Relaxed structures from a DFT study of these cases:
- C on O's site with added F near the interface of amorphous SiO2 on amorphous InGaZnO4 (model 2)
- C on O's site near the interface of amorphous SiO2 on amorphous InGaZnO4 (model 2)

They can include metastable forms and reference structures, such as a clean host or a free molecule. Learned potentials proposed many of the starting structures, and made any amorphous part.

A periodic cell (CGa20In20O149Si35Zn20, charge +1, net moment 1 μB), relaxed in HSE06:
245
Lattice="11 0 0 0 11 0 0 0 26.7144" pbc="T T T"
In 8.344 5.709 0.046
In 10.989 9.012 0.022
O 6.934 1.415 0.093
O 3.53 9.031 0.127
Zn 8.99 1.114 0.164
O 7.203 3.912 0.535
Zn 10.683 3.486 0.623
O 6.719 6.879 0.728
Zn 5.856 0.098 0.878
O 6.807 9.441 0.882
O 9.735 10.514 0.932
Ga 2.541 10.503 1.063
Zn 2.695 7.542 1.221
O 9.779 7.798 1.284
O 9.474 2.342 1.724
Zn 2.325 2.573 1.699
O 3.995 6.227 1.709
O 4.222 0.017 1.768
O 1.453 9.167 1.792
O 0.959 4.057 2.042
O 9.049 5.302 2.044
O 1.619 0.844 2.1
In 8.521 9.183 2.207
Zn 10.756 6.485 2.263
Zn 10.551 0.723 2.371
In 7.908 3.415 2.562
In 5.764 6.618 2.584
O 1.526 6.809 2.918
O 3.478 3.306 3.001
In 2.889 5.248 3.204
O 6.613 2.008 3.375
O 7.487 7.614 3.445
Ga 4.564 10.255 3.44
O 8.962 10.752 3.491
Ga 1.642 8.574 3.598
O 6.79 5.053 3.669
O 3.541 8.749 3.693
O 6.359 10.167 3.733
Ga 8.53 5.962 3.782
In 0.133 3.598 3.881
Zn 4.814 2.387 4.009
Zn 1.927 0.77 4.137
O 0.194 1.611 4.217
Ga 7.397 0.615 4.313
O 9.172 4.01 4.344
O 10.122 6.673 4.345
O 4.493 6.25 4.418
O 3.844 0.607 4.475
O 0.923 9.987 4.602
Zn 10.132 0.078 5.102
O 1.61 4.64 5.107
Zn 6.874 8.659 5.078
Ga 5.784 5.138 5.353
Ga 3.739 7.71 5.42
O 1.813 7.782 5.5
O 8.604 1.236 5.588
O 4.611 3.649 5.603
O 5.043 8.991 5.94
In 0.313 6.368 6.024
O 8.316 9.441 6.107
Ga 2.835 3.616 6.175
O 6.681 6.665 6.233
O 6.139 0.891 6.278
In 8.958 3.153 6.298
O 2.459 1.798 6.367
O 7.075 4.169 6.446
Ga 1.111 9.471 6.445
In 4.252 0.082 6.509
O 0.033 10.969 6.926
O 9.602 5.333 6.981
O 3.96 6.677 7.003
O 10.884 3.01 7.09
Zn 7.85 0.236 7.22
Zn 6.144 2.604 7.247
Ga 0.902 1.512 7.342
O 2.715 9.808 7.263
Ga 7.803 5.72 7.39
Zn 5.541 7.743 7.47
O 10.922 8.307 7.451
Ga 9.074 8.677 7.547
O 2.824 4.109 7.946
O 8.059 2.098 8.071
O 1.146 6.125 8.14
Zn 10.998 4.531 8.262
Ga 3.058 5.934 8.384
O 8.29 7.28 8.488
O 4.287 0.599 8.601
O 8.477 9.987 8.748
Zn 3.274 2.519 9.004
O 5.405 2.997 8.989
O 1.42 1.722 9.116
O 7.447 4.991 9.119
O 5.48 8.73 9.05
Ga 0.81 7.777 9.235
In 3.55 9.637 9.169
O 2.699 7.636 9.639
Ga 8.576 2.639 9.712
O 4.397 5.794 9.727
Ga 5.791 4.593 9.809
Zn 10.091 10.251 9.796
Ga 9.02 6.009 9.905
O 0.881 9.61 9.992
C 9.858 4.14 10.086
In 7.205 8.697 10.195
In 5.322 1.194 10.347
O 10.461 7.198 10.29
O 9.697 1.151 10.367
Ga 0.375 1.936 10.559
O 10.984 3.802 10.812
O 3.764 2.489 10.947
O 3.665 10.598 11.044
O 7.307 2.129 11.094
O 8.02 6.862 11.236
Ga 3.873 7.026 11.157
O 6.395 10.534 11.173
O 8.969 9.457 11.381
O 5.867 4.595 11.697
O 5.535 7.801 11.802
In 1.761 10.245 11.839
In 8.228 0.336 11.851
O 0.897 1.166 12.076
Ga 4.007 3.741 12.185
O 3.444 5.607 12.308
In 9.758 7.749 12.302
O 2.986 8.393 12.361
In 4.83 9.661 12.522
Zn 0.565 4.587 12.639
Zn 6.997 3.247 12.67
In 6.731 6.247 12.806
O 0.167 6.375 12.91
O 2.356 3.667 13.314
Zn 1.616 7.468 13.327
O 0.38 9.138 13.327
O 5.241 2.767 13.467
O 8.077 4.516 13.626
O 10.473 3.377 13.746
O 5.322 0.089 13.846
O 8.505 0.585 13.805
O 8.244 7.315 13.861
In 1.139 1.962 13.995
O 2.087 10.943 13.963
In 3.296 5.271 14.396
O 5.228 6.313 14.418
Si 5.168 1.507 14.545
Si 9.267 4.003 14.648
Si 0.906 10.056 14.593
O 10.784 0.156 15.048
Si 9.151 10.895 15.082
O 2.126 6.758 15.184
O 9.051 9.295 15.179
O 3.743 1.717 15.28
Si 8.146 7.985 15.329
O 8.616 2.873 15.581
O 6.571 8.294 15.598
O 4.021 8.437 15.599
O 6.275 1.747 15.706
O 9.841 5.097 15.723
Si 5.258 7.385 15.659
O 1.454 2.836 15.806
O 1.413 9.163 15.833
Si 2.527 8.035 16.128
O 3.756 4.204 16.233
Si 2.949 2.686 16.275
O 8.488 0.447 16.434
Si 7.711 1.858 16.425
O 8.612 7.14 16.603
O 5.044 6.436 16.955
Si 9.369 5.804 17.109
Si 4.606 4.972 17.467
O 2.601 7.747 17.687
O 3.05 2.149 17.764
O 5.885 4.12 17.818
O 7.643 2.323 17.966
O 8.364 4.875 17.953
O 10.521 6.264 18.147
O 0.676 0.924 18.468
Si 7.312 3.8 18.512
O 3.611 5.035 18.703
Si 1.925 1.916 18.888
O 1.308 3.333 19.329
Si 2.554 8.069 19.273
O 9.834 9.889 19.257
O 2.952 9.602 19.538
Si 10.793 0.166 19.613
Si 10.812 6.662 19.703
O 1.085 7.647 19.754
O 2.819 1.224 20.044
O 7.231 3.837 20.11
O 3.597 7.186 20.117
Si 3.753 5.593 20.23
O 9.838 1.231 20.39
O 9.634 7.535 20.396
O 0.076 5.295 20.543
Si 9.235 9.091 20.581
Si 2.501 10.743 20.598
Si 1.193 4.134 20.727
O 0.904 10.643 20.681
O 5.21 5.335 20.796
O 7.647 9.146 20.931
O 2.601 4.863 21.08
Si 6.425 4.459 21.372
Si 9.332 0.663 21.832
O 0.915 2.995 21.836
O 9.764 10.054 21.829
O 7.717 0.599 21.961
O 3.146 10.598 22.036
O 5.785 3.263 22.238
O 7.359 5.428 22.222
Si 7.201 10.057 22.228
O 5.609 9.919 22.305
O 10.003 1.574 22.975
Si 4.382 10.644 23.046
Si 0.426 2.319 23.211
O 8.776 7.394 23.331
O 9.615 4.99 23.421
O 4.876 1.116 23.455
Si 8.245 5.866 23.496
Si 5.274 2.658 23.622
O 7.81 9.716 23.698
O 1.36 1.249 24.011
O 3.916 3.383 24.178
O 0.457 3.496 24.297
O 0.921 6.017 24.29
Si 8.847 8.646 24.353
O 3.891 9.902 24.377
Si 10.759 4.913 24.528
O 6.435 2.871 24.74
O 3.212 7.339 24.78
O 10.287 9.141 24.807
O 7.521 5.624 24.887
Si 2.053 6.378 25.384
O 5.578 8.289 25.443
Si 4.001 8.637 25.355
Si 1.196 1.271 25.639
Si 3.438 3.53 25.709
O 8.157 8.153 25.766
O 2.745 4.97 25.921
O 10.21 4.924 26.072
O 10.778 1.812 26.191
O 2.357 2.375 26.248
O 1.543 10.808 26.224
Si 6.332 2.887 26.358
Si 6.742 8.215 26.524
O 1.317 7.156 26.59
O 4.73 3.165 26.658

A periodic cell (CGa20In20O149Si35Zn20), relaxed in HSE06:
245
Lattice="11 0 0 0 11 0 0 0 26.7144" pbc="T T T"
In 0.007 9.001 0.034
O 6.936 1.395 0.068
In 8.345 5.698 0.052
O 3.538 9.025 0.123
Zn 8.993 1.093 0.155
O 7.205 3.898 0.524
Zn 10.667 3.48 0.664
O 6.723 6.878 0.725
Zn 5.881 0.101 0.916
O 6.831 9.441 0.887
O 9.748 10.499 0.928
Ga 2.554 10.503 1.064
Zn 2.71 7.539 1.235
O 9.801 7.779 1.289
O 9.442 2.314 1.697
Zn 2.293 2.59 1.729
O 4.021 6.229 1.711
O 1.461 9.169 1.789
O 4.236 10.998 1.775
O 9.044 5.29 2.031
O 1.632 0.842 2.084
O 0.919 4.045 2.098
In 8.546 9.166 2.219
Zn 10.775 6.446 2.267
Zn 10.55 0.73 2.37
In 7.912 3.407 2.566
In 5.784 6.622 2.596
O 3.518 3.326 2.949
O 1.553 6.811 2.893
In 2.917 5.257 3.225
O 6.609 1.987 3.345
O 7.516 7.607 3.449
Ga 4.572 10.248 3.457
O 8.966 10.754 3.482
Ga 1.642 8.565 3.602
O 6.799 5.052 3.67
O 3.541 8.749 3.689
O 6.368 10.159 3.735
Ga 8.553 5.941 3.789
Zn 4.817 2.392 3.992
In 0.162 3.599 4.002
Zn 1.93 0.747 4.127
O 0.196 1.589 4.176
Ga 7.403 0.613 4.307
O 9.165 4.004 4.323
O 10.165 6.638 4.321
O 4.513 6.273 4.421
O 3.85 0.612 4.467
O 0.919 9.984 4.594
Zn 10.118 0.087 5.105
O 1.686 4.669 5.082
Zn 6.886 8.653 5.095
Ga 5.794 5.154 5.359
Ga 3.739 7.725 5.429
O 1.814 7.787 5.489
O 8.595 1.267 5.575
O 4.623 3.659 5.566
O 5.043 9.012 5.936
In 0.313 6.379 6.055
O 8.342 9.468 6.079
Ga 2.864 3.623 6.175
O 6.684 6.702 6.223
O 6.138 0.911 6.302
O 2.484 1.801 6.348
In 8.938 3.194 6.306
Ga 1.106 9.489 6.445
In 4.243 0.114 6.519
O 7.058 4.204 6.466
O 10.966 3.093 6.822
O 0.038 0.003 6.906
O 9.566 5.373 6.917
O 3.963 6.687 7.003
Zn 7.864 0.283 7.228
O 2.718 9.808 7.248
Ga 0.886 1.573 7.285
Zn 6.164 2.624 7.271
Ga 7.804 5.782 7.411
O 10.916 8.328 7.442
Zn 5.535 7.762 7.475
Ga 9.069 8.708 7.54
O 2.872 4.11 7.937
O 8.099 2.145 8.079
O 1.137 6.122 8.1
Zn 10.898 4.477 8.275
Ga 3.041 5.936 8.375
O 8.268 7.344 8.498
O 4.26 0.609 8.611
O 8.49 10.039 8.727
Zn 3.247 2.515 9.012
O 5.413 2.996 9.004
O 1.369 1.769 9.064
O 7.415 5.053 9.114
O 5.468 8.745 9.055
Ga 0.786 7.75 9.229
In 3.526 9.636 9.167
O 2.683 7.628 9.632
Ga 8.622 2.694 9.742
O 4.379 5.792 9.726
Ga 5.78 4.603 9.809
Zn 10.112 10.291 9.778
C 9.929 4.147 9.997
Ga 9.031 5.906 10.009
O 0.886 9.601 9.973
In 7.233 8.688 10.153
In 5.329 1.201 10.342
O 10.451 7.186 10.309
O 9.707 1.157 10.386
Ga 0.379 2.002 10.559
O 3.756 2.481 10.945
O 0.047 3.791 10.902
O 3.656 10.594 11.04
O 7.301 2.124 11.092
Ga 3.851 7.019 11.15
O 6.397 10.526 11.159
O 8.006 6.87 11.253
O 8.973 9.462 11.357
O 5.851 4.594 11.704
In 8.235 0.341 11.832
O 5.508 7.786 11.804
In 1.749 10.245 11.829
O 0.917 1.165 12.052
Ga 3.99 3.731 12.189
O 3.422 5.605 12.303
In 9.741 7.764 12.299
O 2.961 8.39 12.356
In 4.837 9.655 12.494
Zn 0.449 4.601 12.606
Zn 7 3.248 12.655
In 6.71 6.252 12.804
O 0.114 6.386 12.983
O 2.383 3.654 13.344
Zn 1.592 7.466 13.31
O 0.365 9.15 13.325
O 5.252 2.735 13.457
O 8.062 4.513 13.647
O 8.478 0.548 13.805
O 10.46 3.364 13.791
O 5.305 0.055 13.858
O 8.214 7.318 13.875
In 1.143 1.974 13.967
O 2.075 10.952 13.969
In 3.269 5.276 14.385
O 5.207 6.316 14.429
Si 5.166 1.484 14.537
Si 0.894 10.065 14.59
Si 9.248 3.994 14.667
O 10.765 0.151 15.053
Si 9.138 10.879 15.085
O 2.109 6.761 15.186
O 9.042 9.28 15.212
O 3.744 1.708 15.278
Si 8.125 7.977 15.344
O 8.584 2.875 15.606
O 6.553 8.292 15.627
O 4.005 8.441 15.617
O 6.259 1.714 15.717
O 9.826 5.087 15.746
Si 5.238 7.386 15.667
O 1.443 2.802 15.813
O 1.398 9.169 15.834
Si 2.506 8.037 16.123
O 3.74 4.201 16.234
Si 2.944 2.675 16.262
O 8.482 0.438 16.441
Si 7.692 1.839 16.432
O 8.583 7.125 16.622
O 5.024 6.436 16.966
Si 9.353 5.797 17.122
Si 4.596 4.963 17.459
O 2.57 7.74 17.686
O 3.056 2.147 17.759
O 5.884 4.119 17.803
O 7.621 2.304 17.978
O 8.366 4.861 17.983
O 10.509 6.266 18.157
O 0.679 0.922 18.471
Si 7.299 3.786 18.512
O 3.619 5.016 18.714
Si 1.931 1.915 18.88
O 1.313 3.329 19.33
Si 2.544 8.062 19.266
O 9.842 9.884 19.263
O 2.944 9.597 19.531
Si 10.797 0.165 19.614
Si 10.809 6.655 19.71
O 1.082 7.64 19.771
O 2.824 1.22 20.038
O 7.205 3.823 20.11
O 3.595 7.184 20.105
Si 3.756 5.591 20.23
O 9.838 1.227 20.391
O 9.635 7.531 20.409
O 0.075 5.286 20.546
Si 9.242 9.088 20.588
Si 2.505 10.74 20.593
Si 1.197 4.129 20.729
O 0.908 10.646 20.686
O 5.209 5.35 20.817
O 7.654 9.146 20.937
O 2.601 4.865 21.082
Si 6.419 4.455 21.376
Si 9.338 0.662 21.835
O 0.923 2.986 21.834
O 9.771 10.054 21.833
O 7.723 0.597 21.967
O 3.159 10.589 22.025
O 5.771 3.26 22.236
O 7.373 5.408 22.223
Si 7.211 10.055 22.238
O 5.621 9.913 22.313
O 10.008 1.575 22.975
Si 4.386 10.636 23.046
Si 0.435 2.315 23.214
O 8.773 7.391 23.327
O 9.631 4.994 23.428
O 4.875 1.11 23.452
Si 8.254 5.858 23.499
Si 5.269 2.652 23.623
O 7.828 9.716 23.704
O 1.365 1.243 24.012
O 3.911 3.375 24.179
O 0.469 3.495 24.293
O 0.937 6.01 24.297
Si 8.86 8.637 24.359
O 3.889 9.887 24.368
Si 10.772 4.909 24.54
O 6.438 2.867 24.729
O 3.235 7.325 24.779
O 10.303 9.12 24.809
O 7.529 5.617 24.887
Si 2.071 6.372 25.389
O 5.595 8.302 25.442
Si 4.014 8.631 25.358
Si 1.2 1.268 25.645
Si 3.441 3.519 25.715
O 8.167 8.145 25.766
O 2.761 4.964 25.927
O 10.22 4.913 26.079
O 10.782 1.809 26.188
O 2.356 2.374 26.247
O 1.558 10.804 26.218
Si 6.338 2.872 26.35
Si 6.754 8.217 26.531
O 4.738 3.146 26.648
O 1.338 7.154 26.588

A periodic cell (CGa20In20O149Si35Zn20), relaxed in HSE06:
245
Lattice="11 0 0 0 11 0 0 0 26.7144" pbc="T T T"
In 0.018 8.998 0.024
Zn 8.988 1.085 0.142
O 6.934 1.395 0.062
In 8.356 5.71 0.053
O 3.538 9.032 0.113
O 7.204 3.903 0.511
Zn 10.656 3.472 0.659
O 6.732 6.889 0.728
Zn 5.873 0.106 0.913
O 6.826 9.446 0.887
O 9.75 10.492 0.915
Ga 2.556 10.509 1.06
Zn 2.714 7.548 1.229
O 9.811 7.762 1.271
O 9.428 2.307 1.688
Zn 2.272 2.609 1.721
O 4.025 6.243 1.714
O 4.233 0.002 1.778
O 1.463 9.176 1.784
O 9.034 5.293 2.028
O 1.626 0.852 2.073
O 0.891 4.058 2.101
In 8.556 9.151 2.195
Zn 10.788 6.427 2.253
Zn 10.552 0.733 2.35
In 7.904 3.421 2.545
In 5.786 6.643 2.597
O 3.505 3.339 2.935
O 1.556 6.822 2.891
In 2.92 5.272 3.228
O 6.598 1.993 3.31
O 7.52 7.621 3.447
Ga 4.563 10.264 3.467
O 8.973 10.745 3.459
Ga 1.642 8.572 3.599
O 6.789 5.069 3.674
O 3.536 8.764 3.696
O 6.36 10.172 3.741
Ga 8.549 5.949 3.786
Zn 4.811 2.405 3.975
In 0.148 3.608 4.016
Zn 1.918 0.752 4.106
Ga 7.425 0.618 4.235
O 0.184 1.594 4.166
O 9.144 4.01 4.309
O 10.169 6.639 4.306
O 4.505 6.297 4.431
O 3.836 0.635 4.463
O 0.913 9.992 4.586
Zn 10.1 0.1 5.096
O 1.678 4.691 5.067
Zn 6.879 8.669 5.096
Ga 5.781 5.174 5.359
Ga 3.734 7.744 5.443
O 8.555 1.272 5.546
O 4.606 3.68 5.533
O 1.81 7.803 5.5
O 5.031 9.036 5.941
Ga 2.855 3.643 6.146
In 0.296 6.405 6.052
O 8.333 9.485 6.085
O 6.673 6.735 6.224
In 8.896 3.206 6.281
O 6.094 0.95 6.356
O 2.466 1.824 6.352
Ga 1.102 9.518 6.441
In 4.208 0.167 6.529
O 7.024 4.228 6.484
O 10.936 3.13 6.761
O 0.017 0.028 6.885
O 9.53 5.396 6.888
O 3.966 6.706 7.033
Zn 7.814 0.297 7.21
Ga 0.843 1.61 7.253
Zn 6.152 2.645 7.323
O 2.707 9.849 7.251
Ga 7.775 5.803 7.414
O 10.911 8.361 7.441
Zn 5.531 7.802 7.475
Ga 9.066 8.742 7.55
O 2.857 4.13 7.901
O 8.1 2.174 8.053
O 1.107 6.149 8.108
Zn 10.853 4.502 8.238
Ga 3 5.945 8.368
O 8.311 7.347 8.503
O 4.225 0.668 8.646
O 8.452 10.064 8.729
Zn 3.207 2.509 8.943
O 1.289 1.851 9.032
O 5.397 3.021 9.044
O 7.312 5.149 9.137
O 5.46 8.775 9.062
Ga 0.762 7.816 9.225
In 3.537 9.699 9.171
O 2.667 7.706 9.593
Ga 8.564 2.742 9.731
Ga 5.727 4.625 9.845
O 4.226 5.717 9.825
Zn 10.052 10.377 9.808
C 9.847 4.226 9.942
O 0.836 9.676 9.943
Ga 9.001 6.035 9.966
In 7.192 8.796 10.192
O 9.662 1.235 10.415
O 10.458 7.257 10.353
In 5.244 1.282 10.46
Ga 0.329 2.076 10.543
O 3.619 2.592 10.884
O 10.954 3.869 10.887
O 7.267 2.216 11.054
Ga 3.751 7.106 11.14
O 3.662 10.648 11.067
O 7.974 6.964 11.248
O 6.341 10.589 11.235
O 8.917 9.584 11.374
O 5.687 4.596 11.806
O 5.43 7.78 11.792
In 1.721 10.278 11.781
In 8.146 0.458 11.909
Ga 3.76 4.025 11.918
O 0.945 1.246 12.007
O 3.111 5.765 12.298
In 9.695 7.913 12.324
O 2.885 8.442 12.321
Zn 10.77 4.721 12.556
In 4.774 9.649 12.557
Zn 6.939 3.253 12.749
In 6.698 6.315 12.795
O 10.936 6.458 13.066
Zn 1.576 7.35 13.232
O 0.381 9.17 13.273
O 5.745 1.998 13.427
O 2.862 3.517 13.46
O 8.142 4.576 13.545
O 8.56 0.582 13.857
In 1.304 2.03 13.866
O 10.422 3.32 13.852
O 8.164 7.428 13.874
O 2.164 10.942 13.866
O 5.342 10.532 14.243
In 3.344 5.242 14.43
O 5.244 6.3 14.437
Si 0.991 10.06 14.517
Si 5.389 1.073 14.69
Si 9.179 3.966 14.697
O 10.896 0.153 14.998
O 2.113 6.708 15.147
Si 9.28 10.926 15.109
O 3.956 1.572 15.301
O 9.046 9.344 15.272
Si 8.154 8.023 15.378
O 8.262 2.957 15.538
O 1.61 2.742 15.719
Si 5.285 7.328 15.727
O 4.032 8.342 15.677
O 9.81 4.983 15.809
O 6.595 8.228 15.772
O 1.471 9.149 15.756
O 6.356 1.265 15.997
Si 2.511 7.973 16.102
Si 3.104 2.558 16.204
O 3.87 4.1 16.227
O 8.847 0.591 16.504
Si 7.772 1.782 16.527
O 8.73 7.144 16.585
O 5.094 6.327 16.988
Si 9.38 5.788 17.147
Si 4.655 4.859 17.482
O 3.088 2.082 17.726
O 2.505 7.676 17.668
O 5.914 3.996 17.887
O 8.325 4.94 18.019
O 7.792 2.32 18.05
O 10.552 6.213 18.18
O 0.701 0.887 18.442
Si 7.363 3.778 18.568
O 3.632 4.944 18.697
Si 1.96 1.875 18.843
Si 2.546 8.017 19.245
O 1.345 3.289 19.309
O 9.855 9.848 19.252
O 2.96 9.55 19.502
Si 10.817 0.132 19.585
Si 10.833 6.615 19.733
O 1.101 7.604 19.807
O 2.844 1.178 20.009
O 3.618 7.137 20.055
O 7.289 3.818 20.168
Si 3.777 5.547 20.2
O 9.868 1.198 20.368
O 9.652 7.496 20.416
O 0.1 5.239 20.559
Si 9.262 9.057 20.583
Si 2.522 10.699 20.561
Si 1.229 4.084 20.711
O 0.925 10.604 20.654
O 5.239 5.32 20.773
O 7.672 9.118 20.934
O 2.629 4.828 21.069
Si 6.439 4.453 21.387
Si 9.359 0.64 21.81
O 0.959 2.944 21.82
O 9.789 10.031 21.824
O 7.743 0.581 21.933
O 3.172 10.555 21.998
O 5.772 3.26 22.236
Si 7.227 10.044 22.22
O 7.346 5.434 22.251
O 5.636 9.905 22.299
O 10.022 1.555 22.953
Si 4.394 10.623 23.023
Si 0.446 2.295 23.199
O 8.785 7.397 23.334
O 4.872 1.101 23.43
O 9.619 4.993 23.429
Si 8.252 5.871 23.509
Si 5.265 2.643 23.615
O 7.838 9.725 23.694
O 1.371 1.232 24.012
O 3.907 3.362 24.176
O 0.462 3.485 24.269
O 0.937 6 24.295
Si 8.867 8.65 24.356
O 3.896 9.881 24.351
Si 10.77 4.898 24.531
O 6.434 2.861 24.722
O 3.234 7.323 24.775
O 10.312 9.129 24.805
O 7.529 5.636 24.899
Si 4.014 8.63 25.348
Si 2.072 6.366 25.384
O 5.594 8.297 25.439
Si 1.199 1.265 25.642
Si 3.441 3.514 25.711
O 8.169 8.168 25.766
O 2.765 4.962 25.924
O 10.222 4.902 26.072
O 10.779 1.805 26.183
O 2.349 2.376 26.247
O 1.558 10.802 26.217
Si 6.337 2.871 26.342
Si 6.754 8.224 26.526
O 4.737 3.141 26.645
O 1.342 7.15 26.586

A periodic cell (CGa20In20O149Si35Zn20, charge -1, net moment 1 μB), relaxed in HSE06:
245
Lattice="11 0 0 0 11 0 0 0 26.7144" pbc="T T T"
O 6.943 1.398 0.125
In 8.333 5.686 0.055
O 3.526 9.07 0.117
In 10.994 9.05 0.088
Zn 9.002 1.15 0.212
O 7.217 3.893 0.525
Zn 10.694 3.515 0.635
O 6.714 6.875 0.722
O 6.83 9.448 0.91
Zn 5.888 0.108 0.983
O 9.744 10.563 0.99
Ga 2.545 10.539 1.103
Zn 2.679 7.58 1.234
O 9.777 7.876 1.353
O 9.476 2.395 1.738
Zn 2.321 2.592 1.749
O 3.987 6.277 1.704
O 4.227 0.025 1.803
O 1.462 9.189 1.802
O 0.962 4.072 2.039
O 9.046 5.338 2.045
O 1.627 0.87 2.136
Zn 10.72 6.548 2.335
In 8.515 9.258 2.293
Zn 10.541 0.772 2.443
In 7.902 3.44 2.612
In 5.746 6.678 2.594
O 3.545 3.382 2.924
O 1.514 6.845 2.915
In 2.877 5.29 3.219
O 6.596 2.04 3.393
O 7.476 7.665 3.44
Ga 4.559 10.288 3.497
O 8.921 10.861 3.546
O 6.762 5.097 3.636
Ga 1.631 8.594 3.637
O 3.529 8.786 3.711
Ga 8.5 5.994 3.808
O 6.36 10.233 3.758
In 0.098 3.649 3.875
Zn 4.798 2.442 4.017
Zn 1.905 0.807 4.234
O 0.174 1.663 4.221
O 9.154 4.074 4.368
O 4.453 6.308 4.408
O 10.093 6.72 4.366
O 3.846 0.662 4.492
Ga 7.342 0.71 4.471
O 0.908 10.023 4.596
O 1.587 4.662 5.057
Zn 6.877 8.718 5.108
Zn 10.065 0.153 5.157
Ga 5.732 5.189 5.332
O 1.784 7.805 5.522
Ga 3.716 7.763 5.456
O 4.544 3.71 5.57
O 8.621 1.412 5.671
O 5.013 9.074 5.956
In 0.192 6.394 6.127
O 6.643 6.782 6.099
O 8.299 9.608 6.087
Ga 2.773 3.647 6.15
O 6.16 0.999 6.251
O 2.418 1.824 6.327
In 9.052 3.324 6.448
O 7.025 4.263 6.391
In 4.267 0.148 6.534
Ga 1.075 9.504 6.45
O 10.997 0.01 6.897
O 9.496 5.379 7
O 4.005 6.713 7.009
Zn 7.865 0.451 7.316
Zn 6.177 2.736 7.286
O 10.982 3.095 7.271
Ga 7.722 5.849 7.305
O 2.678 9.902 7.253
Ga 0.901 1.506 7.407
O 10.824 8.364 7.411
Zn 5.58 7.808 7.478
Ga 9.001 8.857 7.574
O 2.756 4.177 7.913
O 1.107 6.204 8.061
O 8.064 2.348 8.15
Ga 2.995 6.073 8.366
O 8.163 7.431 8.362
O 4.387 0.629 8.607
Zn 0.661 4.335 8.666
O 8.328 10.143 8.772
Zn 3.272 2.538 8.953
O 5.362 3.084 8.986
O 7.142 5.283 9.02
O 1.595 1.438 9.111
O 5.388 8.757 9.064
Ga 0.617 7.795 9.2
In 3.517 9.727 9.165
O 2.554 7.758 9.54
O 4.185 5.81 9.801
Ga 8.67 6.118 9.848
Ga 8.54 2.713 9.878
Ga 5.634 4.655 9.914
O 0.457 9.535 10.034
Zn 9.791 10.537 10.023
O 9.845 1.452 10.184
O 10.274 7.053 10.198
In 7.002 8.941 10.305
In 5.229 1.349 10.44
Ga 0.545 2.034 10.545
O 9.151 4.372 10.502
C 0.993 3.924 10.579
O 3.735 2.723 10.896
O 3.445 10.601 11.044
O 7.26 2.095 11.108
Ga 3.707 7.098 11.142
O 7.849 7.137 11.182
O 6.047 10.612 11.319
O 8.686 9.716 11.524
Ga 2.63 3.989 11.623
O 5.945 4.758 11.735
In 1.529 10.118 11.717
O 5.293 7.878 11.89
Zn 10.468 4.63 11.953
O 0.818 1.058 12.099
In 9.648 7.926 12.218
O 3.056 5.726 12.288
O 2.688 8.29 12.253
In 7.6 0.377 12.429
Zn 6.914 3.382 12.662
In 4.37 9.664 12.722
O 10.777 6.295 12.823
In 6.681 6.414 12.771
Zn 1.48 7.009 13.129
O 0.282 9.053 13.276
O 2.576 3.447 13.412
O 6.208 1.823 13.526
O 8.046 4.682 13.635
O 10.315 3.403 13.657
In 0.985 2.1 13.849
O 8.166 7.549 13.839
O 2.403 10.503 13.783
O 8.876 0.599 13.924
O 5.55 10.461 14.186
In 3.488 5.065 14.254
O 5.297 6.203 14.428
Si 1.11 9.843 14.458
Si 9.159 4.026 14.631
Si 5.612 0.964 14.763
O 0.135 0.032 15.01
O 2.186 6.482 15.069
O 4.166 1.538 15.233
Si 9.506 10.898 15.189
Si 8.166 8.042 15.374
O 9.035 9.384 15.419
O 8.321 2.955 15.516
O 4.031 8.218 15.628
O 1.649 2.438 15.711
Si 5.305 7.225 15.712
O 1.44 8.895 15.721
O 9.874 4.942 15.792
O 6.599 8.146 15.803
Si 2.519 7.75 16.026
O 6.575 1.082 16.077
Si 3.167 2.406 16.125
O 3.881 3.978 16.159
Si 7.966 1.766 16.534
O 8.779 7.113 16.527
O 9.157 0.684 16.552
O 5.105 6.212 16.966
Si 9.403 5.76 17.104
Si 4.671 4.73 17.417
O 2.528 7.497 17.611
O 3.176 1.952 17.664
O 5.945 3.879 17.831
O 8.31 4.953 17.977
O 7.924 2.318 18.054
O 10.562 6.169 18.16
O 0.765 0.781 18.406
Si 7.399 3.755 18.533
O 3.675 4.805 18.66
Si 2.037 1.765 18.779
Si 2.579 7.904 19.168
O 1.418 3.175 19.267
O 9.888 9.771 19.251
O 2.996 9.441 19.423
Si 10.875 0.046 19.554
Si 10.867 6.541 19.709
O 1.144 7.519 19.776
O 2.912 1.064 19.952
O 3.659 7.038 19.981
O 7.322 3.806 20.139
Si 3.813 5.451 20.142
O 9.948 1.129 20.342
O 9.711 7.427 20.436
O 0.14 5.141 20.498
Si 2.579 10.586 20.498
Si 9.315 8.989 20.595
O 0.983 10.498 20.614
Si 1.275 3.99 20.656
O 5.263 5.259 20.752
O 2.665 4.747 21.022
O 7.726 9.052 20.957
Si 6.485 4.433 21.372
Si 9.418 0.59 21.783
O 1.006 2.873 21.79
O 9.845 9.981 21.823
O 7.8 0.535 21.889
O 3.229 10.445 21.939
O 7.374 5.449 22.22
Si 7.278 10.009 22.219
O 5.848 3.25 22.258
O 5.688 9.879 22.307
O 10.054 1.525 22.926
Si 4.421 10.593 22.993
Si 0.472 2.274 23.182
O 4.86 1.097 23.355
O 9.634 4.995 23.397
O 8.809 7.395 23.359
Si 8.266 5.868 23.498
Si 5.288 2.62 23.612
O 7.878 9.726 23.704
O 1.383 1.225 24.029
O 3.937 3.353 24.176
O 0.474 3.49 24.224
O 0.946 6.007 24.289
O 3.914 9.891 24.339
Si 8.885 8.645 24.388
Si 10.78 4.902 24.505
O 6.44 2.792 24.746
O 3.233 7.347 24.793
O 7.535 5.608 24.88
O 10.318 9.138 24.855
Si 2.068 6.385 25.392
Si 4.016 8.656 25.363
O 5.597 8.324 25.462
Si 1.199 1.284 25.657
Si 3.453 3.525 25.708
O 8.17 8.15 25.781
O 2.774 4.972 25.902
O 10.212 4.909 26.038
O 10.777 1.843 26.177
O 2.36 2.388 26.242
O 1.54 10.831 26.259
Si 6.342 2.86 26.368
O 1.322 7.16 26.588
Si 6.759 8.228 26.55
O 4.745 3.158 26.652
